Relaxed structures: ZnTe/CdS on InP(001)

Each layer is strained to the substrate's lattice, and an alloy is one quasirandom cell.

A superlattice of the two layers (Cd6S6Te6Zn6), relaxed in r2SCAN:
24
Lattice="4.1613 0 0 0 4.1613 0 0 0 36.4042" pbc="T T T"
Zn 0 0 0.783
Te 2.081 0 2.353
Zn 2.081 2.081 3.922
Te 0 2.081 5.499
Zn 0 0 7.075
Te 2.081 0 8.651
Zn 2.08 2.081 10.228
Te 0 2.081 11.802
Zn 0 0 13.376
Te 2.08 0 14.952
Zn 2.08 2.081 16.529
Te 0 2.081 18.089
Cd 0 0 19.934
S 2.081 0 21.401
Cd 2.081 2.08 22.863
S 0 2.08 24.318
Cd 0 0 25.776
S 2.081 0 27.233
Cd 2.081 2.081 28.691
S 0 2.081 30.149
Cd 0 0 31.607
S 2.081 0 33.066
Cd 2.081 2.081 34.525
S 0 2.081 35.994
